Relaxed structures: Fddd RuAl2(001) on P3221 SiO2(10-10)

4 cells of RuAl2(001) on 3 of SiO2(10-10), with [100] along [1-210]; the film is strained by +3.7% and +1.4% in the plane and −1.0% along its normal. The learned potential PET-MAD placed the film on the substrate, for up to three pairs of terminations. DFT then relaxed up to 6 Å on each side of the interface, with the rest of the substrate held and the rest of the film rigid, and the same atoms of each slab alone.

The interface (88 Al, 90 O, 44 Ru and 45 Si atoms), relaxed in r2SCAN+rVV10:
267
Lattice="4.874 0 0 0 16.1483 0 0 0 57.6" pbc="T T F"
O 4.473 4.505 6.652
O 4.473 9.888 6.652
O 4.473 15.271 6.652
Si 4.843 3.753 7.903
Si 4.843 9.136 7.903
Si 4.843 14.519 7.903
O 4.135 2.419 8.445
O 4.135 7.802 8.445
O 4.135 13.184 8.445
O 1.075 4.196 8.999
O 1.075 9.578 8.999
O 1.075 14.961 8.999
O 2.128 1.178 9.589
O 2.128 6.56 9.589
O 2.128 11.943 9.589
Si 3.595 1.794 9.835
Si 3.595 7.177 9.835
Si 3.595 12.559 9.835
Si 1.16 5.38 10.11
Si 1.16 10.763 10.11
Si 1.16 16.146 10.11
O 4.555 0.599 10.341
O 4.555 5.982 10.341
O 4.555 11.364 10.341
O 3.562 2.972 10.937
O 3.562 8.355 10.937
O 3.562 13.738 10.937
O 1.696 4.76 11.494
O 1.696 10.143 11.494
O 1.696 15.526 11.494
Si 2.619 3.579 12.097
Si 2.619 8.961 12.097
Si 2.619 14.344 12.097
O 1.676 2.396 12.661
O 1.676 7.778 12.661
O 1.676 13.161 12.661
O 3.544 4.193 13.262
O 3.544 9.575 13.262
O 3.544 14.958 13.262
O 4.529 1.19 13.83
O 4.529 6.573 13.83
O 4.529 11.956 13.83
Si 1.132 1.794 14.056
Si 1.132 7.177 14.056
Si 1.132 12.56 14.056
Si 3.569 0 14.356
Si 3.569 5.383 14.356
Si 3.569 10.765 14.356
O 2.092 0.604 14.582
O 2.092 5.987 14.582
O 2.092 11.37 14.582
O 1.107 2.984 15.151
O 1.107 8.367 15.151
O 1.107 13.75 15.151
O 4.112 4.779 15.748
O 4.112 10.161 15.748
O 4.112 15.544 15.748
Si 0.173 3.588 16.317
Si 0.173 8.971 16.317
Si 0.173 14.354 16.317
O 4.112 2.398 16.885
O 4.112 7.781 16.885
O 4.112 13.164 16.885
O 1.107 4.193 17.483
O 1.107 9.575 17.483
O 1.107 14.958 17.483
O 2.092 1.19 18.051
O 2.092 6.573 18.051
O 2.092 11.956 18.051
Si 3.569 1.794 18.277
Si 3.569 7.177 18.277
Si 3.569 12.56 18.277
Si 1.132 0 18.577
Si 1.132 5.383 18.577
Si 1.132 10.765 18.577
O 4.529 0.604 18.803
O 4.529 5.987 18.803
O 4.529 11.37 18.803
O 3.544 2.984 19.372
O 3.544 8.367 19.372
O 3.544 13.75 19.372
O 1.675 4.779 19.969
O 1.675 10.161 19.969
O 1.675 15.544 19.969
Si 2.61 3.588 20.538
Si 2.61 8.971 20.538
Si 2.61 14.354 20.538
O 1.675 2.398 21.106
O 1.675 7.781 21.106
O 1.675 13.164 21.106
O 3.544 4.193 21.704
O 3.544 9.575 21.704
O 3.544 14.958 21.704
O 4.529 1.19 22.272
O 4.529 6.573 22.272
O 4.529 11.956 22.272
Si 1.132 1.794 22.498
Si 1.132 7.177 22.498
Si 1.132 12.56 22.498
Si 3.58 0.005 22.778
Si 3.568 5.394 22.787
Si 3.582 10.756 22.81
O 2.111 0.622 23.032
O 2.084 5.971 22.988
O 2.098 11.356 23.007
O 0.955 2.925 23.631
O 1.14 13.724 23.62
O 1.106 8.316 23.661
O 4.218 15.57 24.113
O 4.147 4.864 24.192
O 4.155 10.143 24.193
Si 0.181 14.359 24.75
Si 4.852 3.529 24.761
Si 0.205 8.973 24.841
O 3.616 2.589 25.25
O 3.964 13.26 25.21
O 4.097 7.815 25.434
O 0.913 3.871 26.012
O 1.131 9.552 26.046
O 2.187 6.078 26.129
O 1.884 12.006 26.056
O 0.998 14.862 26.05
O 1.488 1.226 26.29
Si 3.03 1.657 26.419
O 3.904 0.321 26.495
Si 3.349 12.517 26.474
Si 3.492 6.903 26.595
O 4.325 11.275 26.884
Si 0.566 0.01 27.004
Si 1.074 10.922 26.995
Si 1.276 5.049 27.066
O 4.63 5.857 27.219
O 3.028 7.701 27.943
O 3.257 13.424 27.87
O 3.182 2.363 27.957
Al 4.738 2.589 29.099
Al 4.751 13.549 29.117
Al 2.405 14.733 29.144
Al 2.194 1.337 29.243
Ru 1.935 4.201 29.181
Al 4.488 5.421 29.205
Al 1.974 9.431 29.239
Ru 1.985 11.946 29.205
Al 2.094 6.746 29.291
Al 4.511 10.675 29.287
Ru 0.113 16.078 29.311
Ru 4.64 8.181 29.457
Al 3.541 0.615 31.387
Ru 1.014 2.071 31.377
Al 3.381 3.44 31.354
Al 0.92 4.735 31.408
Ru 3.361 6.052 31.422
Al 3.353 8.742 31.448
Al 3.334 11.511 31.438
Al 0.891 12.696 31.389
Ru 3.476 14.11 31.374
Al 1.132 15.47 31.442
Al 0.948 7.502 31.479
Ru 0.926 10.129 31.484
Ru 2.236 0.022 33.569
Al 4.654 1.433 33.578
Al 2.213 2.659 33.565
Ru 4.615 4.041 33.566
Al 2.165 5.445 33.584
Al 4.594 6.663 33.595
Ru 2.171 8.087 33.607
Al 4.604 9.487 33.609
Al 2.174 10.723 33.606
Ru 4.62 12.142 33.596
Al 2.196 13.515 33.562
Al 4.64 14.769 33.581
Al 0.974 3.436 35.748
Al 3.411 7.473 35.748
Al 0.974 11.511 35.748
Al 3.411 15.547 35.748
Al 0.971 0.633 35.752
Ru 3.407 2.035 35.75
Al 3.408 4.67 35.752
Ru 0.97 6.072 35.75
Al 0.971 8.707 35.752
Ru 3.407 10.109 35.75
Al 3.408 12.744 35.752
Ru 0.97 14.146 35.75
Ru 4.626 0.017 37.92
Al 2.191 1.418 37.921
Al 4.626 2.652 37.918
Ru 2.189 4.054 37.92
Al 4.628 5.455 37.921
Al 2.189 6.689 37.918
Ru 4.626 8.091 37.92
Al 2.191 9.492 37.921
Al 4.626 10.726 37.918
Ru 2.189 12.128 37.92
Al 4.628 13.529 37.921
Al 2.189 14.763 37.918
Al 3.408 0.633 40.092
Ru 0.97 2.035 40.091
Al 3.411 3.436 40.089
Al 0.971 4.67 40.092
Ru 3.407 6.072 40.091
Al 0.974 7.473 40.089
Al 3.408 8.707 40.092
Ru 0.97 10.109 40.091
Al 3.411 11.511 40.089
Al 0.971 12.744 40.092
Ru 3.407 14.146 40.091
Al 0.974 15.547 40.089
Ru 2.189 0.017 42.26
Al 4.628 1.418 42.262
Al 2.189 2.652 42.258
Ru 4.626 4.054 42.26
Al 2.191 5.455 42.262
Al 4.626 6.689 42.258
Ru 2.189 8.091 42.26
Al 4.628 9.492 42.262
Al 2.189 10.726 42.258
Ru 4.626 12.128 42.26
Al 2.191 13.529 42.262
Al 4.626 14.763 42.258
Al 0.971 0.633 44.432
Ru 3.407 2.035 44.431
Al 0.974 3.436 44.429
Al 3.408 4.67 44.432
Ru 0.97 6.072 44.431
Al 3.411 7.473 44.429
Al 0.971 8.707 44.432
Ru 3.407 10.109 44.431
Al 0.974 11.511 44.429
Al 3.408 12.744 44.432
Ru 0.97 14.146 44.431
Al 3.411 15.547 44.429
Ru 4.625 0.016 46.573
Al 2.194 1.418 46.597
Al 4.623 2.651 46.595
Ru 2.188 4.053 46.573
Al 4.631 5.455 46.597
Al 2.186 6.689 46.595
Ru 4.625 8.09 46.573
Al 2.194 9.492 46.597
Al 4.623 10.726 46.595
Ru 2.188 12.127 46.573
Al 4.631 13.529 46.597
Al 2.186 14.763 46.595
Ru 0.973 2.036 48.702
Ru 3.41 6.073 48.702
Ru 0.973 10.11 48.702
Ru 3.41 14.147 48.702
Al 3.419 0.637 48.779
Al 3.401 3.436 48.777
Al 0.982 4.674 48.779
Al 0.964 7.473 48.777
Al 3.419 8.711 48.779
Al 3.401 11.51 48.777
Al 0.982 12.748 48.779
Al 0.964 15.547 48.777
Ru 2.195 0.016 50.816
Ru 4.632 4.053 50.816
Ru 2.195 8.09 50.816
Ru 4.632 12.127 50.816
Al 4.672 1.392 50.995
Al 2.151 2.671 50.995
Al 2.235 5.429 50.995
Al 4.588 6.708 50.995
Al 4.672 9.466 50.995
Al 2.151 10.745 50.995
Al 2.235 13.503 50.995
Al 4.588 14.783 50.995

The strained slab of Fddd RuAl2(001) alone (88 Al and 44 Ru atoms), relaxed in r2SCAN+rVV10:
132
Lattice="4.874 0 0 0 16.1483 0 0 0 35.84" pbc="T T F"
Al 2.147 1.43 7.028
Al 4.653 2.7 7.027
Al 4.584 5.468 7.028
Al 2.216 6.737 7.027
Al 2.147 9.505 7.028
Al 4.653 10.774 7.027
Al 4.584 13.542 7.028
Al 2.216 14.812 7.027
Ru 4.619 0.047 7.15
Ru 2.182 4.084 7.15
Ru 4.619 8.121 7.15
Ru 2.182 12.158 7.15
Al 3.393 0.67 9.238
Al 3.407 3.461 9.238
Al 0.956 4.707 9.238
Al 0.97 7.498 9.238
Al 3.393 8.744 9.238
Al 3.407 11.535 9.238
Al 0.956 12.781 9.238
Al 0.97 15.572 9.238
Ru 0.962 2.066 9.262
Ru 3.399 6.103 9.262
Ru 0.962 10.14 9.262
Ru 3.399 14.177 9.262
Ru 2.18 0.048 11.417
Al 4.619 1.45 11.415
Al 2.181 2.683 11.414
Ru 4.617 4.085 11.417
Al 2.182 5.487 11.415
Al 4.618 6.72 11.414
Ru 2.18 8.122 11.417
Al 4.619 9.524 11.415
Al 2.181 10.757 11.414
Ru 4.617 12.159 11.417
Al 2.182 13.561 11.415
Al 4.618 14.794 11.414
Al 0.962 0.665 13.582
Ru 3.398 2.067 13.58
Al 0.965 3.468 13.578
Al 3.399 4.702 13.582
Ru 0.961 6.104 13.58
Al 3.402 7.505 13.578
Al 0.962 8.739 13.582
Ru 3.398 10.141 13.58
Al 0.965 11.542 13.578
Al 3.399 12.776 13.582
Ru 0.961 14.178 13.58
Al 3.402 15.579 13.578
Ru 4.617 0.048 15.75
Al 4.617 2.683 15.748
Ru 2.18 4.085 15.75
Al 2.18 6.72 15.748
Ru 4.617 8.122 15.75
Al 4.617 10.758 15.748
Ru 2.18 12.159 15.75
Al 2.18 14.794 15.748
Al 2.182 1.45 15.751
Al 4.619 5.487 15.751
Al 2.182 9.524 15.751
Al 4.619 13.561 15.751
Al 3.399 0.665 17.922
Ru 0.961 2.067 17.921
Al 3.402 3.468 17.919
Al 0.962 4.702 17.922
Ru 3.398 6.104 17.921
Al 0.965 7.505 17.919
Al 3.399 8.739 17.922
Ru 0.961 10.141 17.921
Al 3.402 11.542 17.919
Al 0.962 12.776 17.922
Ru 3.398 14.178 17.921
Al 0.965 15.579 17.919
Ru 2.18 0.048 20.09
Al 4.619 1.45 20.092
Al 2.18 2.683 20.088
Ru 4.617 4.085 20.09
Al 2.182 5.487 20.092
Al 4.617 6.72 20.088
Ru 2.18 8.122 20.09
Al 4.619 9.524 20.092
Al 2.18 10.758 20.088
Ru 4.617 12.159 20.09
Al 2.182 13.561 20.092
Al 4.617 14.794 20.088
Al 0.962 0.665 22.262
Ru 3.398 2.067 22.261
Al 0.965 3.468 22.259
Al 3.399 4.702 22.262
Ru 0.961 6.104 22.261
Al 3.402 7.505 22.259
Al 0.962 8.739 22.262
Ru 3.398 10.141 22.261
Al 0.965 11.542 22.259
Al 3.399 12.776 22.262
Ru 0.961 14.178 22.261
Al 3.402 15.579 22.259
Ru 4.616 0.048 24.403
Al 2.185 1.449 24.427
Al 4.614 2.683 24.425
Ru 2.179 4.085 24.403
Al 4.622 5.487 24.427
Al 2.177 6.72 24.425
Ru 4.616 8.122 24.403
Al 2.185 9.524 24.427
Al 4.614 10.757 24.425
Ru 2.179 12.159 24.403
Al 4.622 13.561 24.427
Al 2.177 14.794 24.425
Ru 0.964 2.067 26.532
Ru 3.401 6.104 26.532
Ru 0.964 10.141 26.532
Ru 3.401 14.178 26.532
Al 3.41 0.669 26.609
Al 3.392 3.468 26.607
Al 0.973 4.706 26.609
Al 0.955 7.505 26.607
Al 3.41 8.743 26.609
Al 3.392 11.542 26.607
Al 0.973 12.78 26.609
Al 0.955 15.579 26.607
Ru 2.186 0.048 28.646
Ru 4.623 4.085 28.646
Ru 2.186 8.122 28.646
Ru 4.623 12.159 28.646
Al 4.663 1.423 28.826
Al 2.142 2.703 28.825
Al 2.226 5.461 28.826
Al 4.579 6.74 28.825
Al 4.663 9.498 28.826
Al 2.142 10.777 28.825
Al 2.226 13.535 28.826
Al 4.579 14.814 28.825

The interface (88 Al, 90 O, 44 Ru and 45 Si atoms), relaxed in r2SCAN+rVV10:
267
Lattice="4.874 0 0 0 16.1483 0 0 0 57.6" pbc="T T F"
O 0.984 3.945 6.891
O 0.984 9.328 6.891
O 0.984 14.711 6.891
O 2.753 0.761 7.129
O 2.753 6.143 7.129
O 2.753 11.526 7.129
Si 1.468 5.165 7.68
Si 1.468 10.547 7.68
Si 1.468 15.93 7.68
Si 3.839 1.584 7.898
Si 3.839 6.967 7.898
Si 3.839 12.349 7.898
O 0.406 1.032 7.987
O 0.406 6.415 7.987
O 0.406 11.797 7.987
O 3.558 2.802 8.842
O 3.558 8.185 8.842
O 3.558 13.568 8.842
O 1.97 4.863 9.244
O 1.97 10.246 9.244
O 1.97 15.629 9.244
Si 2.636 3.586 9.94
Si 2.636 8.969 9.94
Si 2.636 14.352 9.94
O 1.626 2.469 10.515
O 1.626 7.852 10.515
O 1.626 13.235 10.515
O 3.572 4.16 11.126
O 3.572 9.543 11.126
O 3.572 14.926 11.126
O 4.532 1.18 11.649
O 4.532 6.563 11.649
O 4.532 11.946 11.649
Si 1.129 1.802 11.894
Si 1.129 7.185 11.894
Si 1.129 12.568 11.894
Si 3.569 0 12.195
Si 3.569 5.383 12.195
Si 3.569 10.765 12.195
O 2.092 0.604 12.421
O 2.092 5.987 12.421
O 2.092 11.37 12.421
O 1.107 2.984 12.989
O 1.107 8.367 12.989
O 1.107 13.75 12.989
O 4.112 4.779 13.587
O 4.112 10.161 13.587
O 4.112 15.544 13.587
Si 0.173 3.588 14.155
Si 0.173 8.971 14.155
Si 0.173 14.354 14.155
O 4.112 2.398 14.724
O 4.112 7.781 14.724
O 4.112 13.164 14.724
O 1.107 4.193 15.322
O 1.107 9.575 15.322
O 1.107 14.958 15.322
O 2.092 1.19 15.89
O 2.092 6.573 15.89
O 2.092 11.956 15.89
Si 3.569 1.794 16.116
Si 3.569 7.177 16.116
Si 3.569 12.56 16.116
Si 1.132 0 16.416
Si 1.132 5.383 16.416
Si 1.132 10.765 16.416
O 4.529 0.604 16.642
O 4.529 5.987 16.642
O 4.529 11.37 16.642
O 3.544 2.984 17.21
O 3.544 8.367 17.21
O 3.544 13.75 17.21
O 1.675 4.779 17.808
O 1.675 10.161 17.808
O 1.675 15.544 17.808
Si 2.61 3.588 18.377
Si 2.61 8.971 18.377
Si 2.61 14.354 18.377
O 1.675 2.398 18.945
O 1.675 7.781 18.945
O 1.675 13.164 18.945
O 3.544 4.193 19.543
O 3.544 9.575 19.543
O 3.544 14.958 19.543
O 4.529 1.19 20.111
O 4.529 6.573 20.111
O 4.529 11.956 20.111
Si 1.132 1.794 20.337
Si 1.132 7.177 20.337
Si 1.132 12.56 20.337
Si 3.569 0 20.637
Si 3.569 5.383 20.637
Si 3.569 10.765 20.637
O 2.092 0.604 20.863
O 2.092 5.987 20.863
O 2.092 11.37 20.863
O 1.107 2.984 21.431
O 1.107 8.367 21.431
O 1.107 13.75 21.431
O 4.146 4.818 22.028
O 4.093 10.131 22.026
O 4.126 15.56 22.021
Si 0.234 3.663 22.614
Si 0.21 8.991 22.619
Si 0.232 14.414 22.6
O 4.14 2.501 23.19
O 4.272 7.799 23.346
O 4.196 13.367 23.407
O 1.335 15.077 23.562
O 1.192 9.69 23.681
O 1.173 4.31 23.761
O 2.044 1.341 24.327
O 2.131 12.056 24.274
Si 3.593 1.764 24.501
O 2.402 6.53 24.6
Si 1.157 0.042 24.699
Si 3.582 12.626 24.696
O 4.477 0.453 24.82
Si 3.831 7.253 24.81
Si 1.197 10.843 24.802
Si 1.372 5.358 24.994
O 4.58 11.413 25.086
O 4.843 6.087 25.342
O 3.719 2.753 25.765
O 3.788 8.506 25.833
O 3.364 13.63 25.962
O 1.624 15.551 26.087
O 1.813 10.244 26.156
O 1.933 4.522 26.275
Si 2.175 14.252 26.894
Si 2.854 3.358 26.987
Si 2.96 9.384 26.98
O 1.047 13.095 27.277
O 1.639 2.363 27.734
O 2.023 8.086 27.693
Al 1.031 11.693 28.491
Al 1.034 0.936 28.849
Al 0.896 3.782 28.986
Al 3.536 5.111 29.048
Al 3.402 7.75 29.026
Al 1.047 9.04 29.005
Ru 3.698 10.433 29.001
Al 3.562 15.888 29.028
Ru 3.499 2.512 29.107
Al 3.531 12.912 29.139
Ru 1.417 14.549 29.07
Ru 0.967 6.321 29.162
Al 2.28 11.12 31.025
Ru 2.338 0.428 31.156
Al 4.823 1.779 31.164
Al 2.321 3.089 31.228
Ru 4.734 4.396 31.238
Al 2.284 5.864 31.22
Al 4.724 7.094 31.217
Ru 2.321 8.476 31.204
Al 4.765 9.876 31.22
Ru 0.009 12.533 31.182
Al 4.847 15.136 31.203
Al 2.414 13.907 31.264
Al 3.56 11.873 33.3
Al 3.573 1.024 33.351
Ru 1.113 2.409 33.366
Al 3.545 3.816 33.388
Al 1.108 5.042 33.377
Ru 3.545 6.455 33.377
Al 1.116 7.862 33.369
Al 3.551 9.092 33.371
Ru 1.149 10.506 33.352
Al 1.131 13.126 33.383
Ru 3.598 14.546 33.367
Al 1.142 15.945 33.367
Ru 4.783 0.406 35.53
Al 2.35 1.807 35.528
Al 4.784 3.04 35.531
Ru 2.346 4.443 35.53
Al 4.787 5.844 35.528
Al 2.347 7.077 35.531
Ru 4.783 8.48 35.53
Al 2.35 9.881 35.528
Al 4.784 11.114 35.531
Ru 2.346 12.517 35.53
Al 4.787 13.918 35.528
Al 2.347 15.152 35.531
Al 1.128 1.022 37.698
Ru 3.565 2.424 37.7
Al 1.13 3.826 37.701
Al 3.565 5.059 37.698
Ru 1.128 6.461 37.7
Al 3.567 7.863 37.701
Al 1.128 9.096 37.698
Ru 3.565 10.498 37.7
Al 1.13 11.9 37.701
Al 3.565 13.133 37.698
Ru 1.128 14.535 37.7
Al 3.567 15.937 37.701
Ru 2.346 0.406 39.87
Al 4.787 1.807 39.868
Al 2.347 3.04 39.872
Ru 4.783 4.443 39.87
Al 2.35 5.844 39.868
Al 4.784 7.077 39.872
Ru 2.346 8.48 39.87
Al 4.787 9.881 39.868
Al 2.347 11.114 39.872
Ru 4.783 12.517 39.87
Al 2.35 13.918 39.868
Al 4.784 15.152 39.872
Al 3.565 1.022 42.038
Ru 1.128 2.424 42.04
Al 3.567 3.826 42.042
Al 1.128 5.059 42.038
Ru 3.565 6.461 42.04
Al 1.13 7.863 42.042
Al 3.565 9.096 42.038
Ru 1.128 10.498 42.04
Al 3.567 11.9 42.042
Al 1.128 13.133 42.038
Ru 3.565 14.535 42.04
Al 1.13 15.937 42.042
Ru 4.783 0.406 44.211
Al 2.35 1.807 44.209
Al 4.784 3.04 44.212
Ru 2.346 4.443 44.211
Al 4.787 5.844 44.209
Al 2.347 7.077 44.212
Ru 4.783 8.48 44.211
Al 2.35 9.881 44.209
Al 4.784 11.114 44.212
Ru 2.346 12.517 44.211
Al 4.787 13.918 44.209
Al 2.347 15.152 44.212
Al 1.125 1.022 46.375
Ru 3.563 2.424 46.353
Al 1.133 3.825 46.377
Al 3.562 5.059 46.375
Ru 1.127 6.461 46.353
Al 3.57 7.862 46.377
Al 1.125 9.096 46.375
Ru 3.563 10.498 46.353
Al 1.133 11.899 46.377
Al 3.562 13.133 46.375
Ru 1.127 14.535 46.353
Al 3.57 15.936 46.377
Ru 2.349 0.406 48.482
Ru 4.786 4.443 48.482
Ru 2.349 8.48 48.482
Ru 4.786 12.517 48.482
Al 4.777 1.806 48.556
Al 2.358 3.045 48.559
Al 2.34 5.843 48.556
Al 4.795 7.082 48.559
Al 4.777 9.88 48.556
Al 2.358 11.119 48.559
Al 2.34 13.918 48.556
Al 4.795 15.156 48.559
Ru 1.134 2.424 50.596
Ru 3.571 6.461 50.596
Ru 1.134 10.498 50.596
Ru 3.571 14.535 50.596
Al 3.527 1.042 50.775
Al 3.611 3.799 50.775
Al 1.09 5.079 50.775
Al 1.174 7.836 50.775
Al 3.527 9.116 50.775
Al 3.611 11.873 50.775
Al 1.09 13.153 50.775
Al 1.174 15.911 50.775
